Relaxed structures from a DFT study of an O vacancy near the interface of amorphous Al2O3 on β-Ga2O3(-201)

They can include metastable forms and reference structures, such as a clean host or a free molecule. Learned potentials proposed many of the starting structures, and made any amorphous part.

A periodic cell (Al96Ga120O323, charge +2), relaxed in HSE06:
539
Lattice="10.9108 10.5813 0 -10.2616 10.5813 0 0 0 25.3893" pbc="T T T"
Al 0.8 20.541 0.022
Ga 5.985 8.703 0.11
Al 0.451 9.853 0.056
Ga 3.699 6.657 0.213
Ga -4.593 8.503 0.247
Ga 3.956 17.216 0.21
Ga -0.704 2.283 0.337
Ga 1.713 4.241 0.413
Ga 8.184 10.74 0.432
Ga -2.526 10.787 0.404
Ga -0.266 12.597 0.533
Ga 2.006 14.798 0.487
O 5.473 6.945 0.745
O 3.423 4.821 0.791
O -5.159 6.823 0.772
O 3.685 15.414 0.823
O 1.015 2.667 1.044
O -2.977 9.07 1.003
O 7.619 9.09 1.025
O -3.835 14.63 1.009
O 0.673 16.057 1.006
O 0.429 5.51 1.054
O -5.798 9.836 1.071
O 4.768 9.943 1.111
O 1.362 13.212 1.127
O -2.183 6.126 1.171
O -0.688 10.934 1.225
O 9.95 11.061 1.175
O -6.289 12.468 1.166
O 6.533 14.577 1.182
O -1.865 16.774 1.202
O 2.625 7.664 1.292
O -0.089 8.44 1.314
O -8.694 10.431 1.312
O 1.842 10.389 1.343
O 6.986 12.005 1.268
O 4.216 12.476 1.26
O -1.399 13.926 1.332
O 2.928 18.261 1.303
O 0.238 19.081 1.326
O -1.762 3.386 1.426
O -3.561 11.867 1.512
Ga -3.788 16.474 1.991
Ga -4.125 5.822 2.065
Ga -5.969 14.336 2.125
Ga 4.667 14.319 2.103
Ga -1.886 8.013 2.185
Ga -7.389 9.244 2.222
Ga 3.229 9.248 2.17
Ga -8.221 12.166 2.232
Ga -1.586 18.63 2.211
Ga 1.054 7.15 2.256
Ga 2.445 12.146 2.291
Ga 1.368 17.8 2.298
Ga 5.41 11.354 2.427
Ga -1.207 4.936 2.495
Ga -5.132 11.388 2.496
Ga -2.999 13.444 2.453
Ga 7.603 13.458 2.492
Ga -0.855 15.541 2.476
Ga 0.569 20.69 2.631
Ga 0.281 10.06 2.674
O 2.743 3.182 3.132
O 4.955 5.301 3.065
O -3.484 7.355 3.114
O 5.252 15.865 3.139
O 7.117 7.356 3.155
O 3.096 13.782 3.179
O -0.682 6.691 3.269
O 3.655 10.943 3.318
O -6.911 10.969 3.269
O 5.839 13.085 3.346
O -4.788 13.174 3.323
O -2.564 15.185 3.323
O -0.342 17.296 3.266
O -2.924 4.629 3.371
O 2.108 5.984 3.412
O -6.285 8.154 3.415
O 4.305 8.159 3.41
O 1.498 8.789 3.43
O 2.4 16.591 3.415
O 1.826 19.43 3.421
O 0.625 1.069 3.478
O -1.331 9.421 3.456
O 9.256 9.453 3.455
O 6.468 10.235 3.513
O 0.947 11.644 3.484
O 0.277 14.483 3.527
O -0.053 3.904 3.56
O -4.139 10.212 3.576
O 8.663 12.328 3.6
O -1.91 12.354 3.607
Ga 3.803 6.476 3.963
Ga 5.99 8.524 4.035
Ga 4.107 17.051 3.976
Ga 1.657 4.338 4.084
Ga -4.593 8.495 4.055
Ga -2.457 10.68 4.146
Ga 1.986 14.926 4.084
Ga -0.576 2.254 4.169
Ga 8.116 10.678 4.181
Ga -0.237 12.837 4.18
Ga -0.822 6.866 5.149
Ga -3.019 4.754 5.233
Ga -7.05 11.102 5.158
Ga 3.536 11.086 5.187
Ga -4.871 13.243 5.212
Ga 5.711 13.217 5.21
Ga -2.682 15.339 5.189
Ga -0.489 17.454 5.154
Ga 1.399 8.93 5.279
Ga 1.721 19.537 5.281
O -1.308 5.185 5.719
O 0.867 7.249 5.734
O -7.49 9.424 5.723
O 3.089 9.409 5.747
O -5.346 11.544 5.689
O 5.239 11.524 5.719
O 7.413 13.645 5.748
O -3.168 13.655 5.729
O -0.974 15.767 5.697
O 1.201 17.85 5.723
O 1.505 4.47 5.936
O 3.688 6.588 5.857
O -4.717 8.685 5.918
O 5.877 8.694 5.906
O -6.036 14.426 5.937
O 1.828 15.056 5.935
O -3.833 16.527 5.936
O 4.001 17.171 5.868
O -0.704 2.379 6.007
O -4.167 5.953 5.957
O -1.969 8.038 5.958
O 0.224 10.15 5.991
O -2.557 10.831 5.992
O 8.022 10.83 6.011
O -8.187 12.289 5.96
O 2.398 12.282 5.976
O -0.37 12.965 6.011
O 4.561 14.41 5.958
O -1.636 18.629 5.955
O 0.542 20.744 5.992
Ga 4.866 5.378 6.949
Ga 0.513 1.132 7.001
Ga 2.687 3.247 6.986
Ga -0.293 4.134 7.002
Ga 1.907 6.219 6.97
Ga -3.523 7.479 6.983
Ga 7.066 7.478 6.962
Ga -6.474 8.35 6.954
Ga 4.113 8.341 6.954
Ga -1.344 9.58 6.993
Ga 9.241 9.584 7.006
Ga -4.315 10.481 6.973
Ga 6.266 10.476 6.995
Ga 0.84 11.704 7.005
Ga -2.145 12.602 7.018
Ga 8.436 12.602 7.033
Ga 3.012 13.824 6.989
Ga 0.036 14.718 7
Ga 5.185 15.955 6.96
Ga 2.236 16.809 6.966
O 2.53 7.776 7.943
O 2.852 18.372 7.936
O 0.927 2.895 7.999
O -1.855 3.572 8.011
O 3.112 5.019 7.989
O 0.35 5.655 7.999
O -5.306 7.118 7.987
O 5.288 7.114 7.976
O -3.119 9.228 7.994
O 7.467 9.222 7.997
O -5.866 9.903 7.959
O 4.719 9.887 7.977
O -0.937 11.354 8.008
O 9.648 11.355 8.014
O -3.715 12.032 7.986
O 6.873 12.025 8.008
O 1.252 13.481 8.002
O -1.531 14.156 8
O 3.434 15.603 7.994
O 0.672 16.248 7.986
O -2.489 6.411 8.221
O -0.302 8.51 8.217
O -8.703 10.637 8.212
O 1.882 10.631 8.22
O -6.524 12.765 8.2
O 4.059 12.76 8.212
O -4.357 14.891 8.203
O 6.229 14.892 8.216
O -2.163 16.994 8.209
O 0.024 19.095 8.218
Ga -3.004 4.755 8.819
Ga -0.799 6.842 8.804
Ga 1.391 8.951 8.782
Ga -7.012 11.087 8.769
Ga 3.573 11.08 8.775
Ga -4.85 13.224 8.796
Ga 5.733 13.223 8.802
Ga -2.68 15.339 8.807
Ga -0.478 17.428 8.801
Ga 1.716 19.541 8.783
Ga 5.181 7.245 9.85
Ga 0.797 3.039 9.865
Ga 2.989 5.146 9.865
Ga -5.404 7.245 9.858
Ga -3.228 9.357 9.863
Ga 7.357 9.356 9.865
Ga -1.055 11.484 9.869
Ga 9.528 11.486 9.875
Ga 1.126 13.618 9.866
Ga 3.316 15.726 9.87
O 0.318 1.35 10.402
O 2.501 3.461 10.397
O 4.683 5.577 10.424
O -3.713 7.678 10.422
O 6.872 7.675 10.417
O -1.536 9.8 10.411
O 9.049 9.8 10.411
O 0.643 11.93 10.403
O 2.827 14.043 10.404
O 5.008 16.159 10.434
O -0.363 4.232 10.636
O -6.571 8.433 10.622
O 4.015 8.431 10.619
O 1.265 9.082 10.636
O -4.389 10.565 10.615
O 6.196 10.564 10.618
O -7.129 11.214 10.624
O 3.456 11.211 10.63
O -2.214 12.685 10.635
O 8.371 12.687 10.64
O -0.036 14.813 10.633
O 1.591 19.667 10.635
O -3.106 4.888 10.68
O 1.836 6.332 10.667
O -0.91 6.983 10.665
O -4.958 13.346 10.654
O 5.628 13.347 10.661
O -2.781 15.467 10.67
O 2.162 16.915 10.666
O -0.585 17.565 10.661
Ga -5.938 9.98 11.626
Ga 4.646 9.979 11.626
Ga -8.903 10.859 11.631
Ga 1.683 10.858 11.633
Ga -3.774 12.105 11.647
Ga 6.81 12.105 11.649
Ga -1.915 3.654 11.662
Ga 0.263 5.762 11.689
Ga -2.691 6.629 11.721
Ga 2.461 7.869 11.662
Ga -0.497 8.733 11.671
Ga -6.724 12.989 11.666
Ga 3.864 12.989 11.671
Ga -1.589 14.234 11.656
Ga -4.558 15.108 11.711
Ga 6.028 15.108 11.719
Ga 0.589 16.343 11.685
Ga -2.367 17.208 11.715
Ga 2.787 18.45 11.665
Ga -0.172 19.314 11.67
O 0.119 10.291 12.624
O -8.276 12.393 12.631
O 2.31 12.392 12.634
O 0.443 20.873 12.621
O -4.263 6.071 12.705
O -2.06 8.179 12.662
O -7.706 9.613 12.665
O 2.879 9.609 12.668
O -5.526 11.754 12.715
O 5.06 11.755 12.719
O -3.33 13.878 12.735
O 7.257 13.88 12.74
O -6.135 14.542 12.655
O 4.453 14.541 12.663
O -3.939 16.65 12.698
O -1.737 18.759 12.656
O -0.871 2.582 12.838
O -1.465 5.415 12.781
O 0.684 7.537 12.786
O -4.903 8.915 12.841
O 5.682 8.914 12.835
O -2.739 11.03 12.843
O 7.846 11.03 12.841
O -0.547 13.162 12.835
O -1.141 15.996 12.772
O 1.011 18.12 12.782
O 1.299 4.678 12.856
O 3.465 6.845 12.948
O 1.625 15.26 12.854
O 3.791 17.426 12.954
Ga 9.543 11.486 13.349
Ga 0.823 3.002 13.391
Ga -3.219 9.355 13.416
Ga 7.366 9.355 13.408
Ga -1.042 11.485 13.351
Ga 1.147 13.583 13.389
Ga 2.967 5.152 13.453
Ga -5.424 7.275 13.468
Ga 5.16 7.274 13.459
Ga 3.292 15.732 13.457
Al -7.793 9.738 14.431
Al 2.792 9.736 14.435
Al -5.592 11.793 14.518
Al 4.993 11.798 14.521
Al -3.376 13.962 14.53
Al 7.21 13.963 14.534
Al -1.444 5.492 14.604
Al 0.556 7.65 14.597
Al -1.121 16.076 14.595
Al 0.884 18.229 14.594
O -6.139 10.157 14.947
O 4.447 10.16 14.943
O -3.966 12.344 15.004
O 6.621 12.346 15.006
O -2.048 3.874 15.091
O 0.188 5.984 15.12
O -8.969 10.825 15.145
O -1.722 14.457 15.08
O 0.512 16.563 15.112
O 0.734 2.908 15.217
O 2.157 8.243 15.156
O 7.262 9.498 15.249
O 1.62 10.823 15.152
O -1.18 11.57 15.189
O 9.404 11.573 15.186
O 1.061 13.486 15.216
O -4.599 15.106 15.208
O 5.994 15.111 15.217
O 2.487 18.825 15.15
O 2.876 5.048 15.26
O -2.565 6.677 15.327
O -5.236 7.377 15.314
O 5.337 7.378 15.304
O -3.318 9.496 15.259
O 3.201 15.623 15.264
O -2.25 17.258 15.313
O -0.602 8.763 15.404
O -6.736 12.889 15.359
O 3.853 12.893 15.369
O -0.279 19.344 15.389
Al -4.147 6.067 15.914
Al -3.832 16.651 15.901
Al -8.409 12.294 15.999
Al 2.181 12.294 16.003
Al -2.952 11.259 16.11
Al 7.634 11.253 16.102
Al -6.208 14.481 16.093
Al 4.383 14.486 16.111
Al -0.941 2.731 16.213
Al -5.013 9.055 16.163
Al 5.556 9.062 16.156
Al -0.09 10.363 16.173
Al 10.49 10.359 16.165
Al -0.617 13.314 16.207
Al 1.359 5.177 16.445
Al -2.127 8.302 16.426
Al 8.449 8.311 16.409
Al 1.691 15.752 16.441
Al 2.666 18.9 16.949
Al 2.329 8.326 16.954
O 0.104 1.373 17.119
O -4.62 10.712 17.064
O 5.969 10.713 17.068
O 0.428 11.959 17.125
O -2.288 12.839 17.087
O 8.298 12.823 17.101
O -0.102 4.179 17.181
O -1.865 10.218 17.241
O 8.722 10.208 17.224
O 0.228 14.759 17.172
O -3.829 8.1 17.349
O 6.741 8.095 17.325
O -6.635 9.042 17.259
O 3.939 9.059 17.256
O 1.825 17.383 17.331
O 2.645 4.195 17.423
O -3.669 5.271 17.404
O 1.501 6.802 17.357
O 2.985 14.797 17.445
O -3.352 15.84 17.385
O 1.025 9.461 17.463
O -7.663 11.611 17.538
O 2.924 11.622 17.547
O 1.354 20.032 17.451
O -1.285 7.217 17.722
O -5.181 14.113 17.679
O 5.415 14.126 17.678
O -0.967 17.795 17.692
Al -6.179 10.714 17.89
Al 4.415 10.734 17.913
Al -3.294 14.012 18.082
Al 7.293 14.011 18.086
Al -9.19 11.006 18.267
Al 1.401 11.015 18.277
Al -2.08 16.559 18.338
Al -2.397 5.976 18.372
Al 0.641 18.039 18.643
Al 3.799 4.17 18.709
Al 0.314 7.461 18.695
Al 4.142 14.741 18.736
Al -2.464 11.156 18.799
Al 8.103 11.176 18.784
Al -0.381 4.136 18.907
Al -0.048 14.719 18.895
O -2.13 4.287 18.979
O -1.8 14.877 18.971
Al -3.943 8.311 19.114
Al 6.609 8.325 19.084
O -3.65 12.515 19.167
O 6.935 12.545 19.186
O 0.452 16.36 19.52
O 4.12 5.637 19.628
O 0.111 5.77 19.56
O 2.067 7.961 19.628
O 2.443 18.524 19.611
O -3.112 6.839 19.743
O -5.641 8.386 19.738
O 4.906 8.393 19.709
O -3.048 9.681 19.721
O 7.533 9.678 19.685
O -5.921 11.053 19.653
O 4.677 11.066 19.666
O 4.503 16.178 19.693
O -2.824 17.423 19.692
O 0.435 2.904 19.868
O -0.31 8.621 19.948
O -9.118 10.787 19.942
O -1.145 11.32 19.913
O 9.438 11.296 19.889
O 0.767 13.497 19.873
O 0.039 19.191 19.894
O 1.466 10.793 19.955
O -6.788 13.568 19.992
O 3.806 13.566 20.016
Al -6.967 7.217 20.11
Al 3.573 7.251 20.094
Al -5.115 12.664 20.173
Al 5.529 12.69 20.289
Al 1.917 3.082 20.805
Al 1.209 9.15 20.843
Al 9.051 9.641 20.819
Al -6.191 9.746 20.791
Al 4.399 9.762 20.797
Al 2.252 13.682 20.817
O -4.441 14.433 20.78
Al 1.547 19.712 20.812
Al -0.084 1.299 20.886
Al -1.55 9.665 20.879
Al 0.259 11.895 20.893
O 6.12 14.346 21.018
Al 5.007 5.408 21.252
Al 0.317 5.823 21.302
Al 0.66 16.452 21.252
Al -2.294 17.135 21.346
Al -2.606 6.541 21.415
Al 5.346 15.929 21.381
O 1.676 4.668 21.665
O -7.693 9.453 21.744
O 1.962 15.272 21.674
O -6.487 6.93 21.804
O 4.082 6.901 21.779
O 2.897 9.453 21.768
O -1.038 15.864 21.761
O 1.571 1.838 21.945
O -1.361 5.268 21.854
O -0.004 10.296 21.934
O 10.583 10.263 21.904
O -1.617 18.646 21.869
O 0.892 7.314 22.011
O -1.981 8.094 21.956
O 5.726 12.086 21.984
O -4.909 12.213 21.965
O 1.895 12.439 21.961
O 1.234 17.936 21.974
O -4.181 6.306 22.129
O 6.403 6.258 22.064
O 5.523 9.352 22.084
O -5.1 9.458 22.149
O -1.109 2.227 22.242
O -2.462 10.657 22.347
O -0.743 12.862 22.273
O 8.137 10.516 22.365
Al -4.567 13.873 22.453
O 4.342 4.411 22.731
Al -1.444 14.39 22.741
Al -5.118 7.728 22.827
Al 5.48 7.682 22.818
Al 6.469 10.676 22.754
Al -4.123 10.804 22.752
Al 5.915 13.746 22.783
O 4.58 15.025 22.802
Al -1.712 3.754 22.907
Al 2.679 4.76 23.142
Al 9.59 11.248 23.211
Al -0.983 11.272 23.243
Al 2.93 15.357 23.179
O -3.152 14.144 23.398
O -3.404 3.714 23.518
Al -7.488 9.396 23.516
Al 8.613 8.406 23.595
Al 3.094 9.416 23.557
Al 1.734 1.728 23.662
Al 0.976 7.348 23.734
Al -1.971 8.336 23.698
Al 2.053 12.304 23.68
Al 1.308 17.998 23.699
O 6.927 8.002 23.961
O -3.714 8.131 24.009
O 2.127 3.4 24.131
O -7.216 11.096 24.099
O 3.371 11.124 24.108
O 2.216 6.114 24.207
O -6.331 8.169 24.199
O 4.264 8.163 24.177
O 2.247 14.03 24.153
O 2.503 16.748 24.207
O -0.39 17.728 24.193
O -0.739 7.058 24.251
O 1.523 8.926 24.268
O 1.858 19.559 24.253
O 0.245 1.047 24.353
O -0.826 4.151 24.413
O -1.194 9.768 24.414
O 9.43 9.768 24.414
O 0.592 11.578 24.4
O 5.581 13.009 24.423
O -1.118 14.985 24.412
O 6.18 10.508 24.505
O -4.382 10.985 24.486
O 8.589 12.268 24.693
O -1.87 12.336 24.768
Al 4.81 11.552 25.156
Al 7.137 13.455 25.159
Al -2.566 14.041 25.172
Al -0.989 5.661 25.308
Al -5.917 11.245 25.313
Al -0.712 16.438 25.301
